Relaxed point defects in Be2P6Zn (P-1)

Each is one defect in a periodic cell, named by the atoms that it adds and removes. Nearby atoms may have rearranged, and its site needn't be the most stable one. Unless it was free, the lattice is the bulk crystal's, which may come from another functional.

One interstitial P atom (Be32P97Zn16, charge -3), loosely relaxed in r2SCAN:
145
Lattice="-1.0413 -6.9589 -7.228 0.0346 -7.0368 7.2284 -24.4184 0.0032 0.0016" pbc="T T T"
Zn -22.1 -6.515 -6.56
P -3.021 -6.755 -6.135
P -7.465 -6.463 -5.891
Be -8.814 -8.158 -5.757
P -12.429 -6.153 -5.458
Be -13.765 -7.762 -5.384
Be -17.395 -5.776 -5.099
P -18.763 -7.492 -5.023
P -23.378 -7.048 -4.652
Be -24.689 -8.808 -4.593
P -24.637 -5.235 -4.569
Zn -4.225 -9.645 -4.27
P -3.916 -7.328 -4.198
Zn -5.836 -5.924 -4.182
P -9.877 -8.062 -3.868
Be -9.68 -4.589 -3.869
P -11.322 -9.736 -3.738
P -11.063 -6.22 -3.724
P -14.91 -7.728 -3.498
P -14.655 -4.209 -3.489
Be -16.286 -9.362 -3.358
P -16.096 -5.889 -3.357
P -20.061 -10.426 -3.111
Zn -20.071 -8.027 -3.107
P -19.559 -3.426 -3.115
P -21.998 -6.738 -2.975
Zn -21.685 -4.388 -2.97
P -1.225 -8.74 -2.686
Be -1.231 -5.177 -2.684
P -2.498 -6.938 -2.613
P -2.327 -3.305 -2.571
P -2.762 -10.295 -2.545
P -7.432 -10.061 -2.211
P -7.195 -6.459 -2.229
P -7.013 -2.998 -2.162
P -8.956 -11.642 -2.129
Be -8.559 -8.179 -2.128
P -8.451 -4.654 -2.113
Be -12.493 -9.615 -1.855
Be -11.995 -2.62 -1.858
P -13.755 -11.343 -1.761
P -13.555 -7.784 -1.754
Be -12.197 -6.184 -1.84
P -13.253 -4.346 -1.765
P -17.29 -9.307 -1.488
Be -17.162 -5.793 -1.48
P -16.788 -2.312 -1.487
P -18.773 -10.91 -1.403
P -18.526 -7.503 -1.372
P -18.276 -3.912 -1.405
P -23.066 -7.094 -1.086
P -23.37 -10.691 -1.021
P -24.363 -5.32 -0.951
P -22.868 -3.702 -1.046
P -24.862 -12.318 -0.927
Be -24.415 -8.766 -0.937
Be -23.941 -1.806 -0.93
P -3.833 -9.71 -0.765
Zn -3.8 -7.377 -0.694
P -3.335 -2.865 -0.675
P -6.393 -13.216 -0.596
Zn -5.901 -10.836 -0.462
P -5.822 -6.177 -0.544
Zn -5.48 -3.797 -0.521
Be -9.908 -11.569 -0.208
P -11.087 -9.768 -0.159
P -9.613 -8.126 -0.214
P -10.767 -6.248 -0.153
Be -9.4 -4.576 -0.209
P -10.581 -2.769 -0.165
P -9.124 -1.12 -0.213
P -11.289 -13.233 -0.143
P -16.328 -12.86 0.216
P -14.861 -11.219 0.161
Be -16.025 -9.417 0.212
P -14.663 -7.742 0.163
P -15.82 -5.863 0.217
P -14.347 -4.223 0.158
Be -15.518 -2.421 0.211
P -14.158 -0.746 0.161
Zn -19.962 -10.185 0.522
P -19.601 -7.812 0.519
Zn -19.465 -3.194 0.522
P -19.097 -0.82 0.518
P -22.059 -11.169 0.668
Zn -21.579 -6.565 0.668
P -21.566 -4.182 0.664
Be -1.491 -12.234 0.949
P -0.99 -8.623 0.924
P -0.518 -1.726 0.949
P -2.75 -10.452 1.019
Be -0.972 -5.221 0.952
P -1.999 -3.33 1.015
P -2.293 -6.889 1.06
P -4.438 -11.96 1.202
P -7.177 -10.056 1.442
P -6.889 -6.494 1.356
P -6.632 -3.076 1.42
P -8.64 -11.678 1.492
Be -8.281 -8.196 1.5
P -8.119 -4.683 1.489
P -12.201 -9.65 1.758
Be -13.228 -7.804 1.848
P -11.878 -6.204 1.765
P -11.68 -2.642 1.759
Be -13.45 -11.371 1.858
Be -12.93 -4.375 1.855
P -16.986 -9.336 2.124
Be -16.857 -5.816 2.132
P -16.482 -2.342 2.123
P -18.486 -10.932 2.238
P -18.229 -7.529 2.21
P -17.985 -3.935 2.239
P -23.09 -10.683 2.539
Be -24.18 -8.794 2.637
P -22.837 -7.093 2.6
P -22.555 -3.711 2.561
P -24.089 -5.278 2.683
P -3.379 -7.206 2.947
Zn -3.763 -9.546 2.97
Zn -5.365 -5.97 3.104
P -5.354 -3.568 3.14
P -5.902 -10.534 3.185
P -9.362 -8.103 3.362
Be -9.14 -4.62 3.358
P -10.804 -9.784 3.483
P -10.529 -6.255 3.512
P -14.371 -7.766 3.734
P -14.11 -4.248 3.738
Be -15.749 -9.4 3.873
P -15.556 -5.927 3.871
Zn -19.533 -8.065 4.13
P -21.464 -6.791 4.296
Zn -21.133 -4.445 4.289
P -0.762 -8.768 4.552
Be -0.683 -5.223 4.59
P -2.018 -6.952 4.655
P -6.752 -6.544 4.954
Be -8.112 -8.209 5.107
Be -11.666 -6.218 5.394
P -13.014 -7.825 5.475
Be -16.623 -5.832 5.749
P -17.986 -7.542 5.859
P -22.541 -7.14 6.173
Zn -3.353 -7.527 6.542

One interstitial P atom (Be32P97Zn16, charge -2, atomic moments summing to 0.6 μB), loosely relaxed in r2SCAN:
145
Lattice="-1.0413 -6.9589 -7.228 0.0346 -7.0368 7.2284 -24.4184 0.0032 0.0016" pbc="T T T"
Zn -22.099 -6.513 -6.561
P -2.968 -6.795 -6.171
P -7.477 -6.464 -5.892
Be -8.826 -8.168 -5.759
P -12.417 -6.16 -5.466
Be -13.762 -7.763 -5.381
Be -17.398 -5.773 -5.098
P -18.765 -7.489 -5.018
Be -24.682 -8.809 -4.585
P -23.374 -7.049 -4.648
P -24.636 -5.24 -4.564
Zn -4.233 -9.632 -4.271
P -3.913 -7.289 -4.238
Zn -5.871 -5.944 -4.169
P -9.883 -8.069 -3.868
Be -9.685 -4.592 -3.866
P -11.322 -9.738 -3.731
P -11.065 -6.227 -3.723
P -14.911 -7.725 -3.498
P -14.655 -4.209 -3.501
Be -16.286 -9.363 -3.359
P -16.093 -5.883 -3.358
P -20.063 -10.428 -3.111
Zn -20.069 -8.029 -3.099
P -19.562 -3.43 -3.114
P -21.998 -6.746 -2.97
Zn -21.684 -4.393 -2.965
P -1.238 -8.739 -2.682
Be -1.231 -5.181 -2.677
P -2.515 -6.939 -2.615
P -2.321 -3.306 -2.565
P -2.778 -10.292 -2.536
P -7.439 -10.059 -2.226
P -7.2 -6.463 -2.219
P -6.997 -3.015 -2.196
P -8.954 -11.647 -2.127
Be -8.571 -8.18 -2.13
P -8.451 -4.655 -2.114
Be -12.501 -9.613 -1.852
Be -12.006 -2.618 -1.857
P -13.77 -11.342 -1.766
P -13.565 -7.784 -1.751
Be -12.207 -6.186 -1.843
P -13.266 -4.348 -1.772
P -17.288 -9.308 -1.487
Be -17.159 -5.792 -1.48
P -16.785 -2.312 -1.489
P -18.776 -10.907 -1.405
P -18.522 -7.504 -1.368
P -18.274 -3.911 -1.41
P -23.062 -7.087 -1.08
P -23.365 -10.69 -1.025
P -22.867 -3.701 -1.039
P -24.859 -12.312 -0.931
Be -24.407 -8.764 -0.943
P -24.363 -5.318 -0.948
Be -23.932 -1.802 -0.933
P -3.825 -9.751 -0.718
Zn -3.813 -7.39 -0.689
P -3.334 -2.869 -0.673
P -6.368 -13.209 -0.574
Zn -5.939 -10.805 -0.476
P -5.822 -6.181 -0.534
Zn -5.479 -3.797 -0.527
P -11.286 -13.238 -0.155
Be -9.912 -11.567 -0.21
P -11.086 -9.762 -0.162
P -9.616 -8.123 -0.215
P -10.773 -6.249 -0.16
Be -9.405 -4.578 -0.209
P -10.589 -2.773 -0.166
P -9.134 -1.125 -0.216
P -16.324 -12.861 0.217
P -14.858 -11.22 0.162
Be -16.025 -9.415 0.213
P -14.665 -7.741 0.169
P -15.817 -5.863 0.218
P -14.349 -4.223 0.158
Be -15.519 -2.419 0.211
P -14.161 -0.744 0.17
Zn -19.962 -10.183 0.522
P -19.598 -7.809 0.519
Zn -19.46 -3.188 0.518
P -19.092 -0.811 0.518
P -22.062 -11.165 0.67
Zn -21.572 -6.56 0.671
P -21.559 -4.176 0.665
Be -1.476 -12.233 0.949
P -0.994 -8.634 0.919
Be -0.971 -5.222 0.952
P -2.001 -3.325 1.02
P -0.512 -1.724 0.953
P -2.679 -10.41 1.055
P -2.297 -6.896 1.054
P -4.462 -11.952 1.197
P -7.19 -10.057 1.441
P -6.892 -6.491 1.359
P -6.637 -3.082 1.417
P -8.649 -11.68 1.492
Be -8.291 -8.189 1.5
P -8.125 -4.684 1.489
P -12.185 -9.645 1.763
Be -13.226 -7.804 1.849
P -11.875 -6.205 1.76
P -11.674 -2.643 1.765
Be -13.437 -11.373 1.852
Be -12.929 -4.375 1.851
P -16.99 -9.335 2.123
Be -16.858 -5.811 2.132
P -16.485 -2.34 2.122
P -18.49 -10.931 2.24
P -18.228 -7.526 2.21
P -17.988 -3.933 2.239
P -23.089 -10.688 2.543
Be -24.174 -8.8 2.639
P -22.838 -7.091 2.598
P -22.558 -3.716 2.558
P -24.093 -5.279 2.682
P -3.376 -7.199 2.948
Zn -3.752 -9.535 2.984
Zn -5.365 -5.973 3.108
P -5.354 -3.568 3.128
P -5.884 -10.542 3.156
P -9.367 -8.102 3.364
Be -9.144 -4.622 3.359
P -10.798 -9.782 3.494
P -10.534 -6.255 3.512
P -14.374 -7.764 3.731
P -14.114 -4.247 3.729
Be -15.749 -9.401 3.869
P -15.552 -5.92 3.871
Zn -19.529 -8.068 4.132
P -21.464 -6.797 4.291
Zn -21.132 -4.447 4.283
P -0.758 -8.768 4.553
Be -0.685 -5.218 4.586
P -2.014 -6.953 4.652
P -6.731 -6.539 4.984
Be -8.101 -8.215 5.105
Be -11.676 -6.219 5.391
P -13.028 -7.823 5.478
Be -16.621 -5.829 5.75
P -17.983 -7.544 5.862
P -22.54 -7.134 6.169
Zn -3.341 -7.533 6.536

Be in place of one P atom (Be33P95Zn16, charge +1), relaxed in r2SCAN:
144
Lattice="-1.0413 -6.9589 -7.228 0.0346 -7.0368 7.2284 -24.4184 0.0032 0.0016" pbc="T T T"
Zn -22.118 -6.539 -6.556
P -2.887 -6.9 -6.167
P -7.441 -6.454 -5.858
Be -8.808 -8.162 -5.746
P -12.398 -6.156 -5.477
Be -13.751 -7.755 -5.381
Be -17.375 -5.767 -5.087
P -18.773 -7.474 -5.031
P -23.426 -7.051 -4.652
Be -24.729 -8.804 -4.573
P -24.687 -5.25 -4.552
Zn -4.297 -9.57 -4.282
P -3.951 -7.21 -4.28
Zn -5.904 -5.929 -4.13
P -9.878 -8.066 -3.868
Be -9.676 -4.586 -3.866
P -11.315 -9.736 -3.725
P -11.054 -6.221 -3.726
P -14.9 -7.711 -3.495
P -14.625 -4.186 -3.508
Be -16.28 -9.346 -3.354
P -16.056 -5.856 -3.367
Zn -20.113 -8.048 -3.183
P -20.082 -10.43 -3.13
P -19.574 -3.431 -3.09
P -22.036 -6.768 -2.993
Zn -21.687 -4.41 -2.958
P -1.329 -8.75 -2.682
Be -1.278 -5.197 -2.658
P -2.855 -10.317 -2.556
P -2.583 -6.94 -2.589
P -2.348 -3.318 -2.544
P -7.434 -10.057 -2.24
P -7.195 -6.469 -2.211
P -6.931 -3.058 -2.24
P -8.933 -11.653 -2.121
Be -8.568 -8.179 -2.132
P -8.43 -4.655 -2.121
P -13.755 -11.326 -1.755
Be -12.491 -9.6 -1.844
Be -12.199 -6.177 -1.843
P -13.253 -4.336 -1.766
Be -11.99 -2.606 -1.846
P -13.559 -7.773 -1.747
P -18.759 -10.896 -1.454
P -17.317 -9.256 -1.485
P -18.569 -7.435 -1.522
Be -17.13 -5.77 -1.517
P -16.784 -2.29 -1.493
P -18.259 -3.902 -1.408
P -23.112 -7.127 -1.13
P -23.416 -10.712 -1.04
Be -24.469 -8.809 -0.962
P -22.885 -3.711 -1.032
Be -23.95 -1.798 -0.954
P -24.914 -12.323 -0.937
P -24.385 -5.332 -0.94
P -3.864 -9.845 -0.672
Zn -3.887 -7.457 -0.673
P -3.362 -2.849 -0.667
P -6.335 -13.182 -0.516
Zn -5.982 -10.812 -0.522
P -5.832 -6.185 -0.517
Zn -5.48 -3.814 -0.522
P -11.262 -13.244 -0.166
Be -9.901 -11.569 -0.21
P -11.069 -9.759 -0.159
P -9.606 -8.122 -0.217
P -10.759 -6.244 -0.166
Be -9.397 -4.571 -0.211
P -10.569 -2.763 -0.159
P -9.104 -1.126 -0.217
P -16.317 -12.843 0.219
P -14.859 -11.195 0.164
Be -16.039 -9.383 0.213
P -14.661 -7.724 0.17
P -15.815 -5.849 0.22
P -14.346 -4.209 0.16
Be -15.514 -2.403 0.211
P -14.157 -0.727 0.168
Be -18.771 -7.451 0.449
Zn -19.933 -10.706 0.511
Zn -19.42 -3.187 0.518
P -19.091 -0.807 0.515
P -22.142 -11.169 0.674
Zn -21.824 -6.477 0.675
P -21.556 -4.144 0.667
P -1.056 -8.705 0.935
P -0.552 -1.712 0.936
Be -1.524 -12.231 0.953
P -2.561 -10.316 1.024
Be -1.003 -5.246 0.952
P -2.049 -3.326 1.023
P -2.349 -6.937 1.06
P -7.148 -10.081 1.406
P -6.902 -6.493 1.371
P -6.645 -3.083 1.405
P -8.635 -11.681 1.491
Be -8.269 -8.201 1.482
P -8.132 -4.684 1.491
Be -13.418 -11.358 1.845
P -12.158 -9.632 1.767
Be -13.211 -7.793 1.846
P -11.858 -6.196 1.753
P -11.657 -2.636 1.768
Be -12.916 -4.364 1.852
P -17.007 -9.291 2.127
P -16.485 -2.32 2.125
Be -16.819 -5.79 2.169
P -17.972 -3.928 2.24
P -18.467 -10.918 2.28
P -18.232 -7.467 2.36
P -23.124 -10.718 2.566
P -22.867 -7.127 2.642
P -22.594 -3.718 2.553
Be -24.205 -8.852 2.664
P -24.12 -5.298 2.673
P -3.41 -7.248 2.95
Zn -3.757 -9.608 2.953
P -5.865 -10.569 3.111
Zn -5.365 -5.968 3.098
P -5.363 -3.572 3.11
P -9.34 -8.104 3.36
Be -9.138 -4.625 3.363
P -10.776 -9.775 3.503
P -10.516 -6.26 3.504
P -14.358 -7.748 3.727
P -14.09 -4.226 3.742
Be -15.736 -9.387 3.865
P -15.515 -5.897 3.879
Zn -19.56 -8.085 4.203
P -21.493 -6.809 4.309
Zn -21.15 -4.45 4.279
P -0.788 -8.786 4.557
P -2.043 -6.976 4.64
Be -0.738 -5.234 4.57
P -6.657 -6.508 5.017
Be -8.031 -8.218 5.097
Be -11.663 -6.214 5.389
P -13.02 -7.813 5.479
Be -16.6 -5.826 5.737
P -17.991 -7.528 5.867
P -22.576 -7.13 6.175
Zn -3.349 -7.495 6.558

Be in place of one P atom (Be33P95Zn16, charge -1), loosely relaxed in r2SCAN:
144
Lattice="-1.0413 -6.9589 -7.228 0.0346 -7.0368 7.2284 -24.4184 0.0032 0.0016" pbc="T T T"
Zn -22.104 -6.553 -6.559
P -2.872 -6.942 -6.175
P -7.443 -6.452 -5.865
Be -8.81 -8.159 -5.749
P -12.407 -6.134 -5.477
Be -13.774 -7.726 -5.379
Be -17.447 -5.679 -5.124
P -18.788 -7.432 -5.032
Be -24.679 -8.874 -4.599
P -23.401 -7.097 -4.648
P -24.676 -5.299 -4.553
Zn -4.279 -9.608 -4.294
P -3.942 -7.244 -4.287
Zn -5.892 -5.946 -4.139
P -9.879 -8.053 -3.872
Be -9.682 -4.573 -3.87
P -11.32 -9.719 -3.728
P -11.058 -6.207 -3.73
P -14.932 -7.661 -3.504
P -14.63 -4.143 -3.517
P -16.084 -5.791 -3.387
Be -16.303 -9.31 -3.343
P -20.084 -10.369 -3.096
Zn -20.021 -7.965 -3.093
P -19.581 -3.372 -3.127
P -22.039 -6.801 -2.962
Zn -21.67 -4.426 -2.956
P -1.317 -8.813 -2.706
P -2.851 -10.371 -2.571
P -2.56 -6.991 -2.602
Be -1.246 -5.245 -2.649
P -2.345 -3.37 -2.546
P -7.433 -10.058 -2.243
P -7.197 -6.465 -2.216
P -6.93 -3.06 -2.242
P -8.937 -11.648 -2.123
Be -8.571 -8.174 -2.134
P -8.434 -4.651 -2.124
Be -12.004 -2.573 -1.852
P -13.758 -11.295 -1.756
Be -12.508 -9.566 -1.848
P -13.579 -7.736 -1.757
Be -12.213 -6.15 -1.848
P -13.254 -4.302 -1.774
P -17.318 -9.21 -1.48
Be -17.123 -5.723 -1.524
P -16.795 -2.248 -1.5
P -18.492 -7.365 -1.422
P -18.263 -3.863 -1.438
P -18.849 -10.784 -1.33
P -23.122 -7.182 -1.102
P -23.418 -10.756 -1.034
Be -24.471 -8.855 -0.982
P -22.829 -3.8 -0.989
P -24.904 -12.373 -0.946
P -24.363 -5.385 -0.932
Be -23.898 -1.865 -0.948
P -3.851 -9.882 -0.685
Zn -3.866 -7.492 -0.686
P -3.351 -2.884 -0.666
P -6.327 -13.195 -0.523
Zn -5.972 -10.821 -0.528
P -5.822 -6.2 -0.526
Zn -5.47 -3.826 -0.525
P -11.271 -13.229 -0.167
Be -9.912 -11.555 -0.213
P -11.081 -9.737 -0.159
P -9.609 -8.108 -0.219
P -10.766 -6.229 -0.169
Be -9.407 -4.559 -0.213
P -10.579 -2.746 -0.159
P -9.109 -1.114 -0.218
P -16.328 -12.801 0.217
P -14.864 -11.161 0.163
Be -16.05 -9.346 0.213
P -14.672 -7.682 0.168
P -15.817 -5.8 0.218
P -14.343 -4.173 0.157
Be -15.533 -2.37 0.21
P -14.175 -0.69 0.17
Zn -20.208 -9.863 0.541
Be -19.256 -7.66 0.489
Zn -19.455 -3.209 0.514
P -19.097 -0.814 0.514
P -22.116 -11.211 0.668
Zn -21.567 -7.411 0.659
P -21.49 -4.374 0.657
Be -1.503 -12.278 0.947
P -1.053 -8.748 0.931
Be -0.982 -5.291 0.947
P -0.534 -1.756 0.93
P -2.554 -10.36 1.017
P -2.035 -3.367 1.019
P -2.343 -6.976 1.058
P -7.145 -10.082 1.401
P -6.901 -6.492 1.363
P -6.644 -3.086 1.402
P -8.638 -11.676 1.486
Be -8.27 -8.196 1.479
P -8.134 -4.682 1.486
Be -13.43 -11.33 1.844
P -12.17 -9.603 1.767
Be -13.237 -7.758 1.849
P -11.866 -6.172 1.753
P -11.666 -2.61 1.77
Be -12.928 -4.336 1.853
P -17.012 -9.244 2.119
P -16.496 -2.281 2.128
P -18.567 -10.81 2.174
Be -16.821 -5.745 2.168
P -18.182 -7.398 2.254
P -17.978 -3.887 2.263
P -22.544 -3.809 2.495
P -23.125 -10.764 2.553
P -22.883 -7.185 2.613
Be -24.203 -8.901 2.675
P -24.099 -5.35 2.655
Zn -3.738 -9.651 2.948
P -3.403 -7.288 2.952
P -5.865 -10.578 3.108
Zn -5.353 -5.987 3.093
P -5.362 -3.581 3.106
P -9.341 -8.091 3.357
Be -9.144 -4.614 3.36
P -10.782 -9.757 3.499
P -10.521 -6.246 3.502
P -14.394 -7.692 3.733
P -14.096 -4.187 3.741
Be -15.761 -9.349 3.852
P -15.548 -5.83 3.896
Zn -19.486 -8.006 4.111
P -21.502 -6.842 4.275
Zn -21.133 -4.465 4.272
Be -0.709 -5.285 4.55
P -0.776 -8.848 4.565
P -2.023 -7.025 4.638
P -6.66 -6.505 5.015
Be -8.034 -8.214 5.095
Be -11.678 -6.189 5.386
P -13.041 -7.78 5.476
Be -16.669 -5.733 5.779
P -18.006 -7.484 5.869
P -22.552 -7.174 6.163
Zn -3.332 -7.53 6.55

Be in place of one P atom (Be33P95Zn16, charge -3), relaxed in r2SCAN:
144
Lattice="-1.0413 -6.9589 -7.228 0.0346 -7.0368 7.2284 -24.4184 0.0032 0.0016" pbc="T T T"
Zn -22.098 -6.539 -6.559
P -2.865 -6.901 -6.17
P -7.44 -6.449 -5.864
Be -8.808 -8.154 -5.754
P -12.42 -6.164 -5.477
Be -13.78 -7.761 -5.377
Be -17.431 -5.735 -5.104
P -18.789 -7.474 -5.02
Be -24.694 -8.82 -4.578
P -23.396 -7.065 -4.632
P -24.661 -5.257 -4.555
Zn -4.277 -9.571 -4.286
P -3.936 -7.207 -4.282
Zn -5.895 -5.932 -4.136
P -9.872 -8.054 -3.879
Be -9.689 -4.586 -3.873
P -11.326 -9.734 -3.727
P -11.064 -6.221 -3.732
P -14.922 -7.714 -3.5
P -14.628 -4.179 -3.517
Be -16.288 -9.366 -3.351
P -16.084 -5.846 -3.374
P -20.067 -10.41 -3.091
Zn -20.013 -8.001 -3.061
P -19.573 -3.412 -3.136
Zn -21.671 -4.421 -2.953
P -22.035 -6.794 -2.934
P -1.311 -8.759 -2.687
Be -1.255 -5.19 -2.66
P -2.848 -10.32 -2.557
P -2.566 -6.94 -2.59
P -2.343 -3.315 -2.549
P -7.445 -10.057 -2.242
P -7.193 -6.466 -2.221
P -6.935 -3.06 -2.246
P -8.944 -11.655 -2.127
Be -8.574 -8.175 -2.14
P -8.438 -4.657 -2.128
Be -12.008 -2.605 -1.852
P -13.746 -11.325 -1.762
Be -12.502 -9.597 -1.847
P -13.574 -7.776 -1.751
Be -12.214 -6.182 -1.844
P -13.256 -4.338 -1.77
P -17.304 -9.281 -1.499
Be -17.156 -5.794 -1.518
P -16.807 -2.296 -1.501
P -18.498 -7.456 -1.375
P -18.282 -3.908 -1.43
P -18.819 -10.862 -1.344
P -23.119 -7.108 -1.055
P -23.386 -10.723 -1.023
Be -24.438 -8.808 -0.969
P -22.868 -3.734 -1.016
Be -23.911 -1.813 -0.959
P -24.89 -12.33 -0.945
P -24.389 -5.327 -0.946
P -3.86 -9.838 -0.674
Zn -3.86 -7.448 -0.669
P -3.36 -2.842 -0.669
P -6.32 -13.18 -0.528
Zn -5.978 -10.808 -0.531
P -5.819 -6.183 -0.524
Zn -5.476 -3.81 -0.523
P -11.27 -13.246 -0.167
Be -9.909 -11.566 -0.216
P -11.067 -9.754 -0.165
P -9.594 -8.124 -0.224
P -10.764 -6.25 -0.169
Be -9.407 -4.569 -0.217
P -10.574 -2.76 -0.162
P -9.098 -1.128 -0.226
P -16.334 -12.847 0.218
P -14.859 -11.205 0.157
Be -16.052 -9.406 0.208
P -14.68 -7.731 0.168
P -15.835 -5.849 0.218
P -14.357 -4.22 0.157
Be -15.542 -2.411 0.208
P -14.177 -0.731 0.168
Zn -20.094 -9.867 0.535
Be -19.398 -7.623 0.501
Zn -19.464 -3.229 0.517
P -19.101 -0.837 0.516
P -22.069 -11.192 0.666
Zn -21.493 -6.899 0.675
P -21.558 -4.294 0.668
Be -1.489 -12.238 0.947
P -1.039 -8.714 0.932
Be -0.982 -5.239 0.948
P -0.531 -1.716 0.931
P -2.549 -10.319 1.02
P -2.041 -3.322 1.018
P -2.326 -6.938 1.061
P -7.149 -10.08 1.398
P -6.902 -6.487 1.369
P -6.654 -3.081 1.398
P -8.64 -11.68 1.485
Be -8.269 -8.195 1.477
P -8.139 -4.683 1.485
P -11.88 -6.204 1.748
Be -13.436 -11.36 1.842
P -12.184 -9.636 1.76
Be -13.245 -7.799 1.845
Be -12.936 -4.372 1.849
P -11.68 -2.641 1.769
P -16.995 -9.315 2.126
P -16.504 -2.328 2.13
P -18.532 -10.888 2.187
P -18.195 -7.481 2.204
Be -16.846 -5.815 2.17
P -17.992 -3.934 2.255
P -23.098 -10.729 2.541
P -22.581 -3.743 2.534
P -22.896 -7.109 2.579
Be -24.174 -8.853 2.663
P -24.127 -5.289 2.676
Zn -3.738 -9.607 2.949
P -3.4 -7.244 2.948
P -5.857 -10.566 3.105
Zn -5.357 -5.965 3.097
P -5.357 -3.564 3.105
P -9.34 -8.098 3.352
Be -9.151 -4.625 3.356
P -10.791 -9.774 3.496
P -10.526 -6.26 3.496
P -14.391 -7.754 3.726
P -14.083 -4.234 3.731
Be -15.758 -9.404 3.853
P -15.545 -5.886 3.887
Zn -19.48 -8.037 4.072
P -21.499 -6.83 4.248
Zn -21.13 -4.459 4.268
P -0.768 -8.797 4.552
P -2.023 -6.98 4.635
Be -0.714 -5.23 4.565
P -6.659 -6.504 5.007
Be -8.038 -8.215 5.088
Be -11.676 -6.218 5.383
P -13.039 -7.813 5.473
Be -16.661 -5.788 5.764
P -18.009 -7.524 5.858
P -22.551 -7.139 6.149
Zn -3.322 -7.488 6.555

Be in place of one P atom (Be33P95Zn16, charge -2, atomic moments summing to 0.4 μB), loosely relaxed in r2SCAN:
144
Lattice="-1.0413 -6.9589 -7.228 0.0346 -7.0368 7.2284 -24.4184 0.0032 0.0016" pbc="T T T"
Zn -22.098 -6.543 -6.559
P -2.871 -6.917 -6.172
P -7.44 -6.451 -5.866
Be -8.81 -8.16 -5.75
P -12.408 -6.15 -5.478
Be -13.775 -7.745 -5.378
Be -17.437 -5.711 -5.111
P -18.789 -7.458 -5.024
Be -24.692 -8.838 -4.584
P -23.395 -7.08 -4.635
P -24.664 -5.274 -4.555
Zn -4.274 -9.585 -4.29
P -3.939 -7.223 -4.283
Zn -5.891 -5.939 -4.137
P -9.879 -8.06 -3.874
Be -9.684 -4.58 -3.871
P -11.321 -9.73 -3.727
P -11.06 -6.216 -3.73
P -14.927 -7.693 -3.503
P -14.629 -4.169 -3.516
P -16.083 -5.825 -3.377
Be -16.296 -9.347 -3.347
P -20.072 -10.4 -3.09
Zn -20.011 -7.991 -3.067
P -19.568 -3.406 -3.137
Zn -21.668 -4.423 -2.953
P -22.032 -6.799 -2.941
P -1.317 -8.78 -2.69
Be -1.25 -5.214 -2.657
P -2.852 -10.343 -2.562
P -2.564 -6.959 -2.594
P -2.347 -3.341 -2.549
P -7.436 -10.059 -2.246
P -7.195 -6.466 -2.215
P -6.931 -3.061 -2.247
P -8.939 -11.652 -2.125
Be -8.572 -8.177 -2.136
P -8.435 -4.654 -2.126
Be -12.009 -2.593 -1.852
P -13.754 -11.317 -1.76
Be -12.508 -9.586 -1.847
P -13.578 -7.76 -1.753
Be -12.216 -6.171 -1.846
P -13.255 -4.326 -1.771
P -17.307 -9.258 -1.493
Be -17.147 -5.77 -1.521
P -16.805 -2.28 -1.501
P -18.492 -7.426 -1.387
P -18.277 -3.894 -1.427
P -18.828 -10.835 -1.337
P -23.122 -7.136 -1.072
P -23.399 -10.736 -1.023
Be -24.45 -8.826 -0.973
P -22.858 -3.755 -1.009
Be -23.91 -1.832 -0.956
P -24.894 -12.35 -0.943
P -24.381 -5.349 -0.941
P -3.856 -9.856 -0.678
Zn -3.861 -7.466 -0.678
P -3.355 -2.857 -0.669
P -6.326 -13.187 -0.524
Zn -5.971 -10.812 -0.527
P -5.821 -6.189 -0.525
Zn -5.469 -3.814 -0.525
P -11.271 -13.239 -0.169
Be -9.911 -11.563 -0.214
P -11.074 -9.749 -0.163
P -9.604 -8.117 -0.22
P -10.765 -6.241 -0.171
Be -9.407 -4.567 -0.215
P -10.577 -2.756 -0.162
P -9.106 -1.121 -0.22
P -16.329 -12.827 0.215
P -14.859 -11.188 0.163
Be -16.053 -9.384 0.211
P -14.677 -7.712 0.169
P -15.825 -5.83 0.216
P -14.351 -4.199 0.158
Be -15.542 -2.393 0.209
P -14.175 -0.714 0.17
Zn -20.151 -9.823 0.529
Be -19.363 -7.607 0.499
Zn -19.467 -3.226 0.521
P -19.098 -0.83 0.515
P -22.08 -11.197 0.666
Zn -21.511 -7.036 0.669
P -21.546 -4.321 0.664
Be -1.493 -12.256 0.948
P -1.049 -8.729 0.933
Be -0.981 -5.26 0.948
P -0.537 -1.733 0.931
P -2.553 -10.339 1.02
P -2.042 -3.343 1.018
P -2.335 -6.952 1.058
P -7.146 -10.082 1.404
P -6.901 -6.489 1.362
P -6.646 -3.085 1.404
P -8.638 -11.679 1.485
Be -8.269 -8.198 1.478
P -8.136 -4.683 1.486
P -11.868 -6.19 1.749
Be -13.43 -11.347 1.844
P -12.168 -9.62 1.763
Be -13.239 -7.78 1.846
Be -12.93 -4.357 1.849
P -11.665 -2.626 1.768
P -17.001 -9.294 2.124
P -16.503 -2.311 2.13
P -18.55 -10.861 2.17
P -18.187 -7.454 2.215
Be -16.839 -5.792 2.166
P -17.987 -3.92 2.259
P -23.106 -10.743 2.544
P -22.57 -3.763 2.522
P -22.894 -7.138 2.594
Be -24.185 -8.873 2.668
P -24.118 -5.311 2.671
Zn -3.735 -9.623 2.948
P -3.402 -7.261 2.948
P -5.858 -10.572 3.107
Zn -5.354 -5.976 3.093
P -5.356 -3.572 3.106
P -9.341 -8.099 3.354
Be -9.147 -4.621 3.358
P -10.784 -9.767 3.498
P -10.523 -6.256 3.5
P -14.393 -7.729 3.727
P -14.089 -4.219 3.731
Be -15.761 -9.385 3.852
P -15.545 -5.865 3.885
Zn -19.479 -8.033 4.076
P -21.497 -6.839 4.257
Zn -21.132 -4.462 4.27
P -0.778 -8.817 4.555
P -2.026 -6.995 4.636
Be -0.711 -5.253 4.562
P -6.659 -6.505 5.014
Be -8.036 -8.216 5.093
Be -11.681 -6.208 5.384
P -13.042 -7.802 5.474
Be -16.664 -5.768 5.766
P -18.012 -7.511 5.859
P -22.549 -7.156 6.152
Zn -3.325 -7.504 6.551
